Relaxed structures: Pm-3m KZnF3(110) on P63mc InN(11-20)

3 cells of KZnF3(110) on 2 of InN(11-20), with [1-10] along [0001]; the film is strained by +1.3% and +0.3% in the plane and −0.6% along its normal. The learned potential PET-MAD placed the film on the substrate, for up to three pairs of terminations. DFT then relaxed up to 6 Å on each side of the interface, with the rest of the substrate held and the rest of the film rigid, and the same atoms of each slab alone.

The interface (63 F, 52 In, 21 K, 52 N and 21 Zn atoms), relaxed in r2SCAN+rVV10:
209
Lattice="5.723 0 0 0 12.2644 0 0 0 56" pbc="T T F"
N 0.712 1.997 6.805
N 3.573 4.13 6.808
N 0.712 8.13 6.805
N 3.573 10.263 6.808
In 2.737 2.245 7.055
In 5.599 3.882 7.058
In 2.737 8.377 7.055
In 5.599 10.014 7.058
In 0.01 0.993 8.558
N 3.57 1.031 8.603
N 0.709 5.1 8.603
In 2.872 5.137 8.56
In 0.01 7.125 8.558
N 3.57 7.163 8.603
N 0.709 11.232 8.603
In 2.872 11.269 8.56
N 0.695 2.032 10.359
In 2.865 2.053 10.397
In 0.003 4.077 10.398
N 3.556 4.099 10.36
N 0.695 8.164 10.359
In 2.865 8.185 10.397
In 0.003 10.209 10.398
N 3.556 10.231 10.36
In 0.011 1.022 12.139
N 3.566 1.022 12.139
N 0.705 5.11 12.139
In 2.872 5.11 12.139
In 0.011 7.154 12.139
N 3.566 7.154 12.139
N 0.705 11.242 12.139
In 2.872 11.242 12.139
N 0.705 2.044 13.909
In 2.872 2.044 13.909
In 0.011 4.088 13.909
N 3.566 4.088 13.909
N 0.705 8.176 13.909
In 2.872 8.176 13.909
In 0.011 10.22 13.909
N 3.566 10.22 13.909
In 0.011 1.022 15.679
N 3.566 1.022 15.679
N 0.705 5.11 15.679
In 2.872 5.11 15.679
In 0.011 7.154 15.679
N 3.566 7.154 15.679
N 0.705 11.242 15.679
In 2.872 11.242 15.679
N 0.705 2.044 17.449
In 2.872 2.044 17.449
In 0.011 4.088 17.449
N 3.566 4.088 17.449
N 0.705 8.176 17.449
In 2.872 8.176 17.449
In 0.011 10.22 17.449
N 3.566 10.22 17.449
In 0.011 1.022 19.219
N 3.566 1.022 19.219
N 0.705 5.11 19.219
In 2.872 5.11 19.219
In 0.011 7.154 19.219
N 3.566 7.154 19.219
N 0.705 11.242 19.219
In 2.872 11.242 19.219
N 0.705 2.044 20.99
In 2.872 2.044 20.99
In 0.011 4.088 20.99
N 3.566 4.088 20.99
N 0.705 8.176 20.99
In 2.872 8.176 20.99
In 0.011 10.22 20.99
N 3.566 10.22 20.99
In 0.011 1.022 22.76
N 3.566 1.022 22.76
N 0.705 5.11 22.76
In 2.872 5.11 22.76
In 0.011 7.154 22.76
N 3.566 7.154 22.76
N 0.705 11.242 22.76
In 2.872 11.242 22.76
N 0.706 2.07 24.515
In 2.874 2.077 24.487
In 0.002 4.118 24.524
In 2.856 8.159 24.517
N 3.551 10.201 24.51
In 5.715 10.182 24.506
N 3.558 4.119 24.553
N 0.682 8.136 24.591
In 0.006 0.962 26.221
N 3.575 0.981 26.202
N 0.724 5.131 26.309
N 3.542 7.146 26.29
N 0.702 11.204 26.274
In 2.866 11.221 26.314
In 2.891 5.103 26.407
In 5.698 7.152 26.416
In 2.836 2.1 27.848
In 5.661 3.927 27.872
In 2.768 8.319 27.906
N 0.729 1.94 28.011
In 5.603 10.205 27.976
N 3.596 4.024 28.126
N 3.519 10.25 28.078
N 0.668 8.203 28.247
F 3.787 7.172 29.339
F 3.701 0.885 29.425
Zn 5.678 1.054 29.535
F 0.939 4.696 29.602
F 0.476 11.453 29.649
Zn 5.575 7.856 29.975
K 2.894 10.74 30.872
F 5.62 2.403 30.979
Zn 5.621 4.376 31.184
K 2.612 6.166 31.191
F 4.906 9.089 31.248
F 5.542 6.366 31.308
K 2.72 2.187 31.358
F 1.885 8.391 32.236
F 4.077 4.25 32.334
F 1.458 0.202 32.431
F 4.204 0.238 32.428
F 1.315 4.271 32.545
K 5.721 10.525 33.406
Zn 2.835 0.153 33.826
K 5.671 2.008 33.791
F 2.817 2.266 33.947
Zn 2.812 4.261 33.922
F 2.913 6.337 33.871
K 5.717 6.352 33.947
Zn 2.797 8.403 33.892
F 2.947 10.362 33.872
F 1.383 0.18 35.264
F 4.244 0.18 35.264
F 1.383 4.268 35.264
F 4.244 4.268 35.264
F 1.383 8.356 35.264
F 4.244 8.356 35.264
Zn 5.675 0.18 36.682
K 2.814 2.224 36.682
F 5.675 2.224 36.682
Zn 5.675 4.268 36.682
K 2.814 6.312 36.682
F 5.675 6.312 36.682
Zn 5.675 8.356 36.682
K 2.814 10.4 36.682
F 5.675 10.4 36.682
F 1.383 0.18 38.1
F 4.244 0.18 38.1
F 1.383 4.268 38.1
F 4.244 4.268 38.1
F 1.383 8.356 38.1
F 4.244 8.356 38.1
Zn 2.814 0.18 39.519
F 2.814 2.224 39.519
K 5.675 2.224 39.519
Zn 2.814 4.268 39.519
F 2.814 6.312 39.519
K 5.675 6.312 39.519
Zn 2.814 8.356 39.519
F 2.814 10.4 39.519
K 5.675 10.4 39.519
F 1.383 0.18 40.937
F 4.244 0.18 40.937
F 1.383 4.268 40.937
F 4.244 4.268 40.937
F 1.383 8.356 40.937
F 4.244 8.356 40.937
Zn 5.675 0.18 42.355
K 2.814 2.224 42.355
F 5.675 2.224 42.355
Zn 5.675 4.268 42.355
K 2.814 6.312 42.355
F 5.675 6.312 42.355
Zn 5.675 8.356 42.355
K 2.814 10.4 42.355
F 5.675 10.4 42.355
F 1.383 0.18 43.773
F 4.244 0.18 43.773
F 1.383 4.268 43.773
F 4.244 4.268 43.773
F 1.383 8.356 43.773
F 4.244 8.356 43.773
Zn 2.817 0.181 45.2
F 2.79 2.225 45.194
K 5.715 2.223 45.166
Zn 2.817 4.269 45.2
F 2.79 6.313 45.194
K 5.715 6.312 45.166
Zn 2.817 8.357 45.2
F 2.79 10.401 45.194
K 5.715 10.4 45.166
F 4.394 0.179 46.426
F 4.394 4.267 46.426
F 4.394 8.355 46.426
F 1.55 0.182 46.8
F 1.55 4.27 46.8
F 1.55 8.358 46.8
Zn 5.668 0.179 47.957
F 0.225 2.222 47.994
Zn 5.668 4.267 47.957
F 0.225 6.31 47.994
Zn 5.668 8.355 47.957
F 0.225 10.398 47.994
K 3.027 2.227 48.111
K 3.027 6.316 48.111
K 3.027 10.404 48.111
F 4.259 0.183 49.184
F 4.259 4.271 49.184
F 4.259 8.359 49.184

The strained slab of Pm-3m KZnF3(110) alone (63 F, 21 K and 21 Zn atoms), relaxed in r2SCAN+rVV10:
105
Lattice="5.723 0 0 0 12.2644 0 0 0 33.6" pbc="T T F"
F 4.159 0.169 7.149
F 1.55 4.262 7.148
F 4.157 8.352 7.15
K 2.846 2.216 8.17
K 2.847 6.304 8.172
K 2.931 10.392 8.213
F 0.178 10.393 8.319
Zn 5.569 0.162 8.372
F 5.677 2.222 8.375
Zn 0.132 4.261 8.372
F 5.678 6.3 8.377
Zn 5.568 8.359 8.372
F 1.476 0.228 9.514
F 4.193 4.26 9.509
F 1.476 8.293 9.514
F 4.331 0.079 9.909
F 1.325 4.26 9.926
F 4.331 8.444 9.909
Zn 2.784 0.171 11.125
F 2.846 2.212 11.12
Zn 2.857 4.261 11.127
F 2.847 6.31 11.119
Zn 2.784 8.351 11.125
F 2.697 10.393 11.135
K 5.682 2.211 11.154
K 5.683 6.31 11.153
K 5.675 10.393 11.181
F 1.378 0.173 12.555
F 4.24 0.173 12.555
F 1.378 4.261 12.555
F 4.24 4.261 12.555
F 1.378 8.349 12.555
F 4.24 8.349 12.555
Zn 5.67 0.173 13.973
K 2.809 2.217 13.973
F 5.67 2.217 13.973
Zn 5.67 4.261 13.973
K 2.809 6.305 13.973
F 5.67 6.305 13.973
Zn 5.67 8.349 13.973
K 2.809 10.393 13.973
F 5.67 10.393 13.973
F 1.378 0.173 15.391
F 4.24 0.173 15.391
F 1.378 4.261 15.391
F 4.24 4.261 15.391
F 1.378 8.349 15.391
F 4.24 8.349 15.391
Zn 2.809 0.173 16.809
F 2.809 2.217 16.809
K 5.67 2.217 16.809
Zn 2.809 4.261 16.809
F 2.809 6.305 16.809
K 5.67 6.305 16.809
Zn 2.809 8.349 16.809
F 2.809 10.393 16.809
K 5.67 10.393 16.809
F 1.378 0.173 18.227
F 4.24 0.173 18.227
F 1.378 4.261 18.227
F 4.24 4.261 18.227
F 1.378 8.349 18.227
F 4.24 8.349 18.227
Zn 5.67 0.173 19.646
K 2.809 2.217 19.646
F 5.67 2.217 19.646
Zn 5.67 4.261 19.646
K 2.809 6.305 19.646
F 5.67 6.305 19.646
Zn 5.67 8.349 19.646
K 2.809 10.393 19.646
F 5.67 10.393 19.646
F 1.378 0.173 21.064
F 4.24 0.173 21.064
F 1.378 4.261 21.064
F 4.24 4.261 21.064
F 1.378 8.349 21.064
F 4.24 8.349 21.064
Zn 2.813 0.173 22.49
F 2.785 2.217 22.485
K 5.71 2.216 22.456
Zn 2.813 4.261 22.49
F 2.785 6.306 22.485
K 5.71 6.304 22.456
Zn 2.813 8.35 22.49
F 2.785 10.394 22.485
K 5.71 10.392 22.456
F 4.389 0.172 23.717
F 4.389 4.26 23.717
F 4.389 8.348 23.717
F 1.545 0.175 24.09
F 1.545 4.263 24.09
F 1.545 8.351 24.09
Zn 5.663 0.172 25.248
Zn 5.663 4.26 25.248
Zn 5.663 8.348 25.248
F 0.22 2.214 25.284
F 0.22 6.302 25.284
F 0.22 10.391 25.284
K 3.023 2.22 25.402
K 3.023 6.308 25.402
K 3.023 10.396 25.402
F 4.254 0.175 26.474
F 4.254 4.263 26.474
F 4.254 8.352 26.474
